Relaxed structures from a DFT study of C on As's site in GaAs (F-43m)

They can include metastable forms and reference structures, such as a clean host or a free molecule. Learned potentials proposed many of the starting structures, and made any amorphous part.

A periodic cell (As127CGa128, charge -1), relaxed in HSE06:
256
Lattice="-11.3671 11.3671 11.3671 11.3671 -11.3671 11.3671 11.3671 11.3671 -11.3671" pbc="T T T"
Ga 11.363 11.368 -11.361
Ga 11.364 8.532 -8.524
As 12.787 7.108 -7.104
As 9.948 9.953 -7.102
As 7.11 12.79 -7.102
Ga 8.526 8.532 -5.687
Ga 5.689 11.368 -5.687
As 7.104 4.263 -4.263
As 12.787 4.263 -4.263
As 4.271 7.113 -4.261
As 9.947 7.108 -4.263
As 7.131 9.974 -4.259
As 4.265 12.789 -4.263
Ga 11.375 8.536 -2.85
Ga 8.577 11.42 -2.855
Ga 5.694 14.217 -2.85
Ga 5.682 2.842 -2.839
Ga 11.363 2.841 -2.838
Ga 17.049 2.839 -2.842
Ga 2.845 5.688 -2.841
Ga 8.526 5.686 -2.841
Ga 14.212 5.685 -2.838
Ga 5.7 8.543 -2.844
Ga 2.844 11.368 -2.842
Ga 2.842 17.055 -2.838
As 1.42 1.422 -1.418
As 7.101 1.419 -1.417
As 4.261 4.263 -1.418
As 9.937 4.261 -1.412
As 15.638 4.264 -1.412
As 1.421 7.104 -1.418
As 7.107 7.108 -1.419
As 12.788 7.108 -1.422
As 4.266 9.949 -1.419
As 9.955 9.959 -1.43
As 1.419 12.779 -1.412
As 7.117 12.797 -1.43
As 4.265 15.63 -1.422
As 1.422 18.48 -1.412
Ga 5.676 0.008 0.011
Ga 8.508 2.844 0.017
Ga 14.209 2.839 -0.001
Ga 19.893 2.839 0.006
Ga 2.833 2.85 0.011
Ga 0.008 5.675 0.011
Ga 5.682 5.687 0.006
Ga 11.366 5.686 -0.001
Ga 2.844 8.524 0.006
Ga 8.532 8.537 -0.007
Ga 0.002 11.35 0.017
Ga 5.695 11.375 -0.008
Ga 2.844 14.208 -0.001
As 1.424 -1.394 1.448
As 7.1 -1.417 1.424
As -1.419 1.423 1.427
As 4.253 1.43 1.434
As 9.942 1.419 1.423
As 15.631 1.417 1.418
As 1.42 4.263 1.441
As 7.076 4.259 1.448
As 12.788 4.263 1.421
As -1.412 7.095 1.434
As 4.26 7.102 1.427
As 9.944 7.108 1.418
As 1.417 9.919 1.448
As 7.107 9.95 1.417
As -1.423 12.784 1.423
As 4.266 12.786 1.418
As 1.421 15.63 1.421
Ga 5.676 -2.83 2.849
Ga 8.513 0.008 2.849
Ga 14.206 -0.017 2.825
Ga 19.89 -0.002 2.84
Ga 11.364 2.841 2.842
Ga 17.056 2.839 2.843
Ga 8.519 5.687 2.843
Ga 14.211 5.684 2.842
Ga 5.685 8.527 2.84
Ga 11.369 8.542 2.825
Ga -2.835 11.356 2.849
Ga 2.844 11.361 2.843
Ga 8.532 11.374 2.83
Ga -0.001 14.207 2.842
Ga 5.7 14.211 2.825
Ga 2.842 17.053 2.842
Ga 2.827 0.052 2.894
Ga -0.006 2.837 2.871
Ga 5.63 2.856 2.894
Ga -2.79 5.67 2.894
Ga 2.846 5.689 2.872
Ga 0.013 8.473 2.894
As 7.101 -4.259 4.261
As 18.468 -4.261 4.259
As 4.253 -1.408 4.271
As 9.942 -1.418 4.261
As 15.631 -1.423 4.259
As 7.091 1.43 4.271
As 12.789 1.412 4.254
As 1.434 1.496 4.338
As 4.187 4.249 4.338
As -1.346 4.276 4.338
As 9.943 4.263 4.263
As 15.632 4.262 4.263
As 1.407 7.029 4.338
As -4.25 7.096 4.271
As 7.098 7.102 4.265
As 12.786 7.113 4.254
As -1.412 9.933 4.272
As 4.26 9.94 4.265
As 9.944 9.949 4.259
As -4.26 12.784 4.261
As 1.421 12.785 4.263
As 7.107 12.786 4.259
As -1.43 15.631 4.254
As 4.271 15.628 4.254
Ga 5.682 -5.681 5.683
Ga 11.363 -5.68 5.682
Ga 17.049 -5.683 5.681
Ga 2.833 -2.831 5.692
Ga 8.508 -2.825 5.686
Ga 14.209 -2.843 5.681
Ga -0.005 0.03 5.678
Ga 11.364 0.001 5.683
Ga 5.631 0.052 5.697
Ga -2.813 2.837 5.678
Ga 14.209 2.838 5.679
Ga 8.514 2.85 5.692
Ga -5.673 5.675 5.692
Ga 5.653 5.689 5.679
Ga 11.366 5.688 5.679
Ga -2.79 8.473 5.697
Ga 2.846 8.495 5.679
Ga 8.518 8.524 5.68
Ga -5.667 11.35 5.686
Ga 0.008 11.356 5.692
Ga 5.682 11.361 5.68
Ga -2.841 14.207 5.683
Ga 2.845 14.208 5.679
Ga -0.004 17.052 5.679
Ga 2.601 3.082 5.924
Ga 0.24 5.443 5.924
As 7.104 -7.104 7.104
As 12.788 -7.104 7.104
As 4.261 -4.259 7.105
As 9.937 -4.254 7.103
As 1.421 -1.401 7.104
As 7.077 -1.394 7.101
As 12.788 -1.421 7.104
As 9.943 1.422 7.105
As -1.346 1.496 7.118
As 4.187 1.496 7.091
As -4.243 4.263 7.104
C 1.42 4.262 7.105
As 7.084 4.263 7.104
As 12.788 4.263 7.104
As -1.346 7.029 7.091
As 4.187 7.029 7.118
As -7.102 7.104 7.105
As 9.943 7.104 7.104
As -4.236 9.919 7.101
As 1.42 9.926 7.104
As 7.077 9.919 7.108
As -7.096 12.779 7.103
As -1.421 12.785 7.105
As 4.261 12.785 7.104
As 9.937 12.779 7.106
Ga 0.24 3.081 8.286
Ga 2.601 5.443 8.286
Ga 8.526 -5.683 8.527
Ga 5.682 -2.836 8.528
Ga 11.366 -2.843 8.527
Ga 2.846 0.03 8.531
Ga 8.519 0.001 8.528
Ga 5.653 2.837 8.53
Ga 11.366 2.838 8.529
Ga -2.813 5.689 8.53
Ga 8.514 5.675 8.517
Ga -5.678 8.524 8.528
Ga -0.006 8.496 8.53
Ga 5.631 8.473 8.511
Ga 11.364 8.525 8.526
Ga -8.525 11.368 8.528
Ga -2.841 11.361 8.528
Ga 2.833 11.356 8.517
Ga 8.508 11.35 8.523
As 9.946 -7.105 9.949
As 7.107 -4.261 9.95
As 4.26 -1.415 9.944
As 9.944 -1.424 9.95
As 7.098 1.423 9.944
As 1.407 1.496 9.872
As -1.346 4.249 9.871
As 4.187 4.276 9.871
As 9.943 4.262 9.945
As 1.434 7.029 9.871
As -4.257 7.102 9.944
As 7.091 7.096 9.937
As -7.103 9.949 9.95
As -1.419 9.94 9.944
As 4.253 9.933 9.937
As 9.942 9.944 9.948
As 1.42 12.785 9.945
As 7.101 12.784 9.948
Ga 0.013 0.052 11.315
Ga 2.846 2.837 11.338
Ga -2.79 2.856 11.315
Ga -0.006 5.689 11.337
Ga 5.631 5.67 11.315
Ga 2.827 8.473 11.315
Ga 5.7 -5.686 11.384
Ga 2.844 -2.836 11.366
Ga 8.533 -2.849 11.378
Ga 5.685 -0.002 11.369
Ga 8.519 2.839 11.366
Ga -5.678 5.687 11.366
Ga 11.364 5.684 11.366
Ga -8.528 8.542 11.384
Ga -2.844 8.527 11.369
Ga 8.513 8.518 11.359
Ga -0.004 11.361 11.366
Ga 5.676 11.356 11.359
As 7.131 -7.101 12.815
As 4.266 -4.261 12.791
As 1.417 -1.394 12.761
As 7.108 -1.425 12.792
As -1.413 1.43 12.775
As 4.26 1.423 12.782
As -4.236 4.259 12.761
As 1.42 4.263 12.768
As 7.077 4.266 12.761
As -7.103 7.108 12.79
As -1.419 7.102 12.782
As 4.253 7.096 12.775
As 9.942 7.106 12.785
As 1.424 9.919 12.761
As 7.1 9.943 12.784
Ga 5.695 -2.849 14.216
Ga 2.844 0.001 14.203
Ga 0.008 2.85 14.198
Ga 5.682 2.839 14.203
Ga -2.841 5.687 14.203
Ga 2.833 5.675 14.198
Ga 8.508 5.681 14.192
Ga -0.004 8.524 14.203
Ga 5.676 8.518 14.197
As 4.266 -1.424 15.628
As 1.421 1.422 15.627
As -1.421 4.263 15.626
As 4.262 4.262 15.627
As 1.42 7.104 15.626
Ga -0.001 0.001 17.048
Ga -2.841 2.841 17.048
Ga 2.845 2.838 17.05
Ga 2.844 -2.843 17.05
As 1.42 -1.421 18.471
Ga -0.004 2.838 19.893

A periodic cell (As127CGa128, charge -1), relaxed in DD-r2SCAN (8.6% exact exchange):
256
Lattice="-11.3151 11.3151 11.3151 11.3151 -11.3151 11.3151 11.3151 11.3151 -11.3151" pbc="T T T"
Ga 11.311 11.316 -11.309
Ga 11.311 8.492 -8.485
As 12.728 7.075 -7.071
As 9.902 9.906 -7.07
As 7.077 12.731 -7.07
Ga 8.487 8.492 -5.66
Ga 5.663 11.316 -5.66
As 7.071 4.243 -4.243
As 12.729 4.243 -4.243
As 4.251 7.08 -4.241
As 9.901 7.075 -4.243
As 7.098 9.927 -4.24
As 4.246 12.73 -4.243
Ga 5.656 2.828 -2.826
Ga 11.311 2.828 -2.825
Ga 16.971 2.826 -2.828
Ga 2.832 5.661 -2.828
Ga 8.487 5.66 -2.828
Ga 14.147 5.658 -2.825
Ga 5.674 8.503 -2.831
Ga 11.322 8.497 -2.836
Ga 2.831 11.316 -2.828
Ga 8.537 11.366 -2.842
Ga 5.668 14.152 -2.836
Ga 2.829 16.976 -2.825
As 1.413 1.415 -1.411
As 7.069 1.413 -1.41
As 18.384 1.411 -1.413
As 4.242 4.244 -1.411
As 9.892 4.242 -1.406
As 15.566 4.245 -1.406
As 1.414 7.071 -1.411
As 7.074 7.076 -1.412
As 12.729 7.075 -1.415
As 4.246 9.903 -1.412
As 9.909 9.913 -1.423
As 1.412 12.721 -1.405
As 7.084 12.738 -1.423
As 4.245 15.559 -1.415
As 1.415 18.395 -1.406
Ga 5.65 0.007 0.012
Ga 2.82 2.837 0.011
Ga 8.469 2.831 0.017
Ga 14.144 2.826 0
Ga 19.802 2.826 0.006
Ga 0.007 5.65 0.011
Ga 5.656 5.661 0.006
Ga 11.314 5.66 0
Ga 2.831 8.485 0.006
Ga 8.493 8.497 -0.007
Ga 0.002 11.298 0.017
Ga 5.668 11.322 -0.007
Ga 2.831 14.143 0
As 1.417 -1.388 1.442
As 7.068 -1.411 1.418
As -1.413 1.416 1.421
As 4.234 1.423 1.428
As 9.896 1.413 1.417
As 15.559 1.411 1.412
As 1.414 4.243 1.434
As 7.044 4.24 1.442
As 12.729 4.243 1.415
As -1.406 7.063 1.428
As 4.24 7.07 1.421
As 9.899 7.075 1.412
As 1.411 9.874 1.442
As 7.075 9.904 1.411
As -1.416 12.726 1.417
As 4.246 12.728 1.412
As 1.414 15.558 1.415
Ga 5.65 -2.818 2.836
Ga 8.474 0.007 2.837
Ga 14.141 -0.017 2.812
Ga 19.799 -0.002 2.827
Ga 11.312 2.828 2.83
Ga 16.978 2.826 2.83
Ga 8.48 5.661 2.83
Ga 14.146 5.658 2.83
Ga 5.659 8.488 2.827
Ga 11.317 8.503 2.812
Ga -2.822 11.304 2.837
Ga 2.831 11.309 2.83
Ga 8.493 11.322 2.818
Ga -0.001 14.141 2.83
Ga 5.674 14.146 2.812
Ga 2.829 16.975 2.83
Ga 2.815 0.051 2.881
Ga -0.006 2.824 2.858
Ga 5.605 2.842 2.881
Ga -2.778 5.644 2.881
Ga 2.833 5.662 2.858
Ga 0.013 8.435 2.881
As 7.069 -4.239 4.242
As 18.384 -4.242 4.24
As 9.896 -1.412 4.242
As 15.559 -1.417 4.24
As 12.73 1.406 4.235
As 9.897 4.244 4.244
As 15.561 4.243 4.244
As 7.065 7.07 4.246
As 12.727 7.08 4.235
As 4.24 9.895 4.246
As 9.899 9.903 4.24
As -4.241 12.726 4.242
As 1.414 12.726 4.244
As 7.074 12.728 4.24
As -1.423 15.56 4.235
As 4.251 15.557 4.235
As 4.234 -1.402 4.252
As 7.059 1.423 4.252
As 1.426 1.488 4.317
As 4.169 4.23 4.317
As -1.342 4.256 4.317
As 1.401 6.998 4.317
As -4.231 7.063 4.252
As -1.406 9.888 4.252
Ga 5.656 -5.655 5.657
Ga 11.311 -5.654 5.657
Ga 16.971 -5.657 5.656
Ga 2.82 -2.818 5.666
Ga 8.469 -2.812 5.66
Ga 14.144 -2.83 5.656
Ga -0.006 0.029 5.653
Ga 11.312 0.001 5.657
Ga 5.605 0.051 5.672
Ga -2.801 2.824 5.653
Ga 8.475 2.837 5.666
Ga 14.144 2.825 5.654
Ga -5.647 5.65 5.666
Ga 5.628 5.662 5.653
Ga 11.314 5.661 5.654
Ga -2.778 8.435 5.672
Ga 2.833 8.457 5.653
Ga 8.48 8.485 5.655
Ga -5.641 11.298 5.66
Ga 0.007 11.304 5.666
Ga 5.656 11.309 5.655
Ga -2.829 14.141 5.658
Ga 2.832 14.143 5.654
Ga -0.004 16.973 5.654
Ga 2.591 3.065 5.895
Ga 0.236 5.421 5.895
As 7.071 -7.072 7.072
As 12.729 -7.072 7.072
As 4.242 -4.24 7.073
As 9.892 -4.235 7.071
As 1.414 -1.396 7.072
As 7.045 -1.388 7.069
As 12.729 -1.414 7.072
As 9.897 1.415 7.073
As -1.342 1.488 7.085
As 4.169 1.488 7.06
As -4.225 4.243 7.072
C 1.414 4.243 7.073
As 7.052 4.243 7.072
As 12.729 4.243 7.072
As -1.342 6.998 7.06
As 4.169 6.998 7.085
As -7.07 7.071 7.073
As 9.897 7.071 7.072
As -4.217 9.874 7.069
As 1.414 9.882 7.072
As 7.044 9.874 7.075
As -7.064 12.721 7.071
As -1.414 12.726 7.073
As 4.242 12.726 7.072
As 9.892 12.721 7.074
Ga 0.236 3.065 8.25
Ga 2.591 5.421 8.25
Ga 8.487 -5.657 8.489
Ga 5.656 -2.823 8.49
Ga 11.314 -2.83 8.489
Ga 2.833 0.029 8.492
Ga 8.48 0.001 8.49
Ga 5.628 2.824 8.492
Ga 11.314 2.825 8.49
Ga 8.475 5.65 8.479
Ga -2.801 5.662 8.492
Ga 5.605 8.435 8.473
Ga -5.652 8.485 8.49
Ga -0.006 8.457 8.492
Ga 11.312 8.485 8.487
Ga -8.487 11.316 8.489
Ga -2.828 11.309 8.49
Ga 2.82 11.304 8.479
Ga 8.469 11.298 8.484
As 1.401 1.488 9.828
As -1.342 4.23 9.828
As 4.169 4.256 9.828
As 1.426 6.998 9.828
As 9.901 -7.072 9.904
As 7.074 -4.242 9.905
As 4.241 -1.409 9.899
As 9.899 -1.417 9.905
As 7.066 1.416 9.899
As 9.897 4.243 9.9
As -4.238 7.07 9.899
As 7.059 7.063 9.892
As -7.071 9.903 9.905
As -1.413 9.895 9.899
As 4.234 9.888 9.892
As 9.896 9.898 9.903
As 1.413 12.726 9.9
Ga 5.674 -5.66 11.332
Ga 2.831 -2.823 11.314
Ga 8.493 -2.836 11.327
Ga 5.659 -0.002 11.317
Ga 0.013 0.051 11.264
Ga -2.778 2.842 11.264
Ga 2.833 2.824 11.287
Ga 8.48 2.826 11.315
Ga 5.605 5.644 11.264
Ga -5.652 5.661 11.314
Ga -0.006 5.662 11.287
Ga 11.312 5.658 11.315
Ga 2.815 8.435 11.264
Ga -8.489 8.503 11.332
Ga -2.831 8.488 11.317
Ga 8.474 8.479 11.308
Ga -0.004 11.309 11.314
Ga 5.65 11.304 11.308
As 4.246 -4.242 12.732
As 1.411 -1.388 12.703
As 7.075 -1.418 12.733
As -1.406 1.423 12.717
As 4.241 1.416 12.724
As -4.217 4.24 12.703
As 1.414 4.243 12.711
As 7.045 4.246 12.703
As -7.071 7.076 12.732
As -1.413 7.07 12.724
As 4.234 7.063 12.717
As 9.896 7.073 12.727
As 1.417 9.874 12.703
As 7.068 9.897 12.726
As 7.098 -7.069 12.757
Ga 2.831 0.001 14.138
Ga 0.007 2.837 14.134
Ga 5.656 2.826 14.138
Ga 2.82 5.65 14.134
Ga -2.828 5.661 14.138
Ga 8.469 5.655 14.127
Ga -0.004 8.485 14.138
Ga 5.65 8.479 14.133
Ga 5.668 -2.836 14.152
As 4.246 -1.417 15.557
As 1.414 1.415 15.556
As -1.414 4.244 15.556
As 4.242 4.243 15.556
As 1.413 7.071 15.556
Ga 2.83 -2.83 16.972
Ga -0.001 0.001 16.971
Ga -2.829 2.828 16.971
Ga 2.832 2.825 16.972
As 1.414 -1.414 18.387
Ga -0.004 2.825 19.803

A periodic cell (As127CGa128, charge -1), relaxed in r2SCAN:
256
Lattice="-11.3357 11.3357 11.3357 11.3357 -11.3357 11.3357 11.3357 11.3357 -11.3357" pbc="T T T"
Ga 11.332 11.337 -11.329
Ga 11.332 8.508 -8.5
As 12.752 7.088 -7.084
As 9.92 9.925 -7.082
As 7.09 12.755 -7.082
Ga 8.502 8.508 -5.671
Ga 5.673 11.337 -5.671
As 7.084 4.251 -4.25
As 12.752 4.251 -4.251
As 9.919 7.088 -4.251
As 4.253 12.753 -4.251
As 4.259 7.093 -4.249
As 7.111 9.946 -4.247
Ga 5.666 2.834 -2.831
Ga 11.331 2.833 -2.83
Ga 17.002 2.831 -2.833
Ga 2.837 5.672 -2.833
Ga 8.502 5.67 -2.833
Ga 14.173 5.669 -2.83
Ga 5.684 8.519 -2.836
Ga 11.343 8.512 -2.842
Ga 2.836 11.336 -2.833
Ga 8.553 11.387 -2.847
Ga 5.678 14.178 -2.841
Ga 2.834 17.007 -2.83
As 1.416 1.418 -1.414
As 7.082 1.415 -1.413
As 18.417 1.413 -1.415
As 9.909 4.249 -1.408
As 4.25 4.251 -1.414
As 15.595 4.252 -1.408
As 1.417 7.084 -1.414
As 7.087 7.088 -1.415
As 12.753 7.088 -1.417
As 4.254 9.921 -1.415
As 9.927 9.931 -1.425
As 1.415 12.744 -1.408
As 7.097 12.761 -1.425
As 4.253 15.587 -1.417
As 1.418 18.429 -1.408
Ga 5.66 0.007 0.012
Ga 2.825 2.842 0.011
Ga 8.484 2.836 0.017
Ga 14.169 2.832 -0.001
Ga 19.838 2.831 0.006
Ga 0.007 5.66 0.011
Ga 5.666 5.671 0.006
Ga 11.335 5.67 0
Ga 2.836 8.501 0.006
Ga 8.508 8.513 -0.007
Ga 0.002 11.319 0.017
Ga 5.678 11.343 -0.007
Ga 2.836 14.169 0
As 1.419 -1.39 1.444
As 7.081 -1.413 1.421
As -1.415 1.419 1.423
As 4.242 1.426 1.43
As 9.914 1.415 1.42
As 15.587 1.413 1.415
As 7.057 4.248 1.444
As 1.416 4.251 1.437
As 12.752 4.251 1.417
As -1.409 7.076 1.43
As 4.248 7.083 1.423
As 9.917 7.088 1.415
As 1.413 9.892 1.444
As 7.088 9.922 1.414
As -1.419 12.749 1.42
As 4.254 12.751 1.415
As 1.416 15.586 1.417
Ga 5.66 -2.823 2.842
Ga 8.49 0.007 2.842
Ga 14.167 -0.017 2.817
Ga 19.835 -0.002 2.832
Ga 11.333 2.833 2.835
Ga 17.009 2.831 2.835
Ga 8.495 5.671 2.835
Ga 14.171 5.668 2.835
Ga 5.669 8.503 2.833
Ga 11.337 8.519 2.817
Ga -2.827 11.324 2.842
Ga 2.836 11.33 2.835
Ga 8.508 11.343 2.823
Ga -0.001 14.167 2.835
Ga 5.684 14.172 2.817
Ga 2.834 17.006 2.835
Ga 2.82 0.052 2.886
Ga -0.006 2.829 2.863
Ga 5.615 2.847 2.886
Ga -2.783 5.654 2.886
Ga 2.838 5.673 2.863
Ga 0.013 8.45 2.886
As 7.082 -4.247 4.25
As 18.417 -4.249 4.248
As 9.914 -1.414 4.25
As 15.587 -1.42 4.248
As 12.754 1.408 4.243
As 12.751 7.093 4.243
As 9.917 9.921 4.248
As -4.249 12.749 4.25
As 7.087 12.751 4.248
As -1.426 15.588 4.243
As 4.259 15.585 4.243
As 4.242 -1.404 4.26
As 7.071 1.426 4.26
As 1.429 1.491 4.325
As 4.176 4.238 4.325
As -1.344 4.264 4.325
As 9.915 4.251 4.252
As 15.589 4.25 4.252
As 1.404 7.011 4.325
As -4.239 7.076 4.26
As 7.078 7.082 4.254
As -1.409 9.906 4.26
As 4.248 9.913 4.254
As 1.417 12.75 4.252
Ga 5.666 -5.666 5.668
Ga 11.331 -5.664 5.667
Ga 17.002 -5.667 5.666
Ga 2.825 -2.823 5.676
Ga 8.484 -2.817 5.67
Ga 14.169 -2.835 5.666
Ga -0.006 0.029 5.663
Ga 11.333 0.001 5.668
Ga 5.615 0.052 5.682
Ga -2.806 2.829 5.663
Ga 8.49 2.842 5.676
Ga 14.17 2.83 5.664
Ga -5.658 5.66 5.676
Ga 5.638 5.673 5.663
Ga 11.334 5.672 5.664
Ga -2.783 8.45 5.682
Ga 2.838 8.473 5.663
Ga 8.495 8.501 5.665
Ga -5.651 11.319 5.67
Ga 0.007 11.325 5.676
Ga 5.666 11.33 5.665
Ga -2.834 14.167 5.668
Ga 2.837 14.169 5.664
Ga -0.004 17.004 5.664
Ga 2.596 3.071 5.906
Ga 0.237 5.43 5.906
As 7.084 -7.085 7.085
As 12.752 -7.085 7.085
As 4.25 -4.248 7.086
As 9.91 -4.242 7.084
As 1.416 -1.398 7.085
As 7.057 -1.39 7.082
As 12.752 -1.417 7.085
As 9.915 1.418 7.086
As -1.344 1.491 7.098
As 4.176 1.491 7.073
As -4.232 4.251 7.085
C 1.416 4.251 7.085
As 7.065 4.251 7.085
As 12.752 4.251 7.085
As -1.344 7.011 7.073
As 4.176 7.011 7.098
As -7.082 7.084 7.086
As 9.915 7.084 7.085
As -4.224 9.892 7.082
As 1.416 9.899 7.085
As 7.057 9.892 7.088
As -7.077 12.744 7.084
As -1.417 12.75 7.086
As 4.25 12.75 7.085
As 9.909 12.744 7.087
Ga 0.237 3.071 8.265
Ga 2.596 5.43 8.265
Ga 8.502 -5.668 8.504
Ga 5.666 -2.828 8.505
Ga 11.335 -2.835 8.504
Ga 2.838 0.029 8.507
Ga 8.495 0.001 8.505
Ga 5.638 2.829 8.507
Ga 11.334 2.83 8.506
Ga -2.806 5.673 8.507
Ga 8.491 5.66 8.494
Ga 5.615 8.45 8.489
Ga -5.662 8.501 8.505
Ga -0.006 8.473 8.507
Ga 11.333 8.501 8.503
Ga -8.502 11.336 8.504
Ga -2.833 11.33 8.505
Ga 2.825 11.325 8.494
Ga 8.484 11.319 8.5
As 1.404 1.491 9.845
As -1.344 4.238 9.845
As 4.176 4.263 9.845
As 1.429 7.011 9.845
As 9.919 -7.085 9.922
As 7.087 -4.25 9.923
As 4.248 -1.411 9.917
As 9.917 -1.42 9.923
As 7.078 1.419 9.917
As 9.915 4.25 9.918
As -4.246 7.083 9.917
As 7.071 7.076 9.91
As -7.084 9.921 9.923
As -1.415 9.913 9.917
As 4.242 9.906 9.91
As 9.914 9.916 9.921
As 1.416 12.75 9.918
Ga 2.836 -2.828 11.335
Ga 8.509 -2.841 11.347
Ga 5.669 -0.002 11.338
Ga 0.013 0.052 11.284
Ga -2.783 2.847 11.284
Ga 2.838 2.829 11.307
Ga 8.495 2.831 11.335
Ga -5.662 5.671 11.335
Ga -0.006 5.673 11.307
Ga 5.616 5.654 11.284
Ga 11.333 5.668 11.335
Ga 2.82 8.45 11.284
Ga -2.836 8.504 11.338
Ga 8.49 8.494 11.329
Ga -0.004 11.33 11.335
Ga 5.66 11.324 11.329
Ga 5.684 -5.67 11.353
Ga -8.505 8.519 11.353
As 1.413 -1.39 12.726
As -1.409 1.426 12.74
As 4.248 1.419 12.747
As -4.225 4.248 12.726
As 1.416 4.251 12.734
As 7.057 4.254 12.726
As -1.415 7.083 12.747
As 4.242 7.076 12.74
As 1.419 9.892 12.726
As 7.081 9.915 12.75
As 7.111 -7.082 12.78
As 4.254 -4.249 12.756
As 7.088 -1.421 12.757
As -7.084 7.088 12.756
As 9.915 7.086 12.75
Ga 5.678 -2.841 14.177
Ga 2.836 0.001 14.164
Ga 0.007 2.842 14.159
Ga 5.666 2.831 14.164
Ga -2.833 5.671 14.164
Ga 2.825 5.66 14.159
Ga 8.484 5.666 14.153
Ga -0.004 8.501 14.164
Ga 5.66 8.494 14.159
As 4.254 -1.42 15.585
As 1.417 1.418 15.584
As -1.417 4.251 15.584
As 4.25 4.25 15.584
As 1.416 7.084 15.584
Ga 2.836 -2.835 17.003
Ga -0.001 0.001 17.002
Ga -2.834 2.833 17.002
Ga 2.837 2.83 17.003
As 1.416 -1.417 18.421
Ga -0.005 2.83 19.839
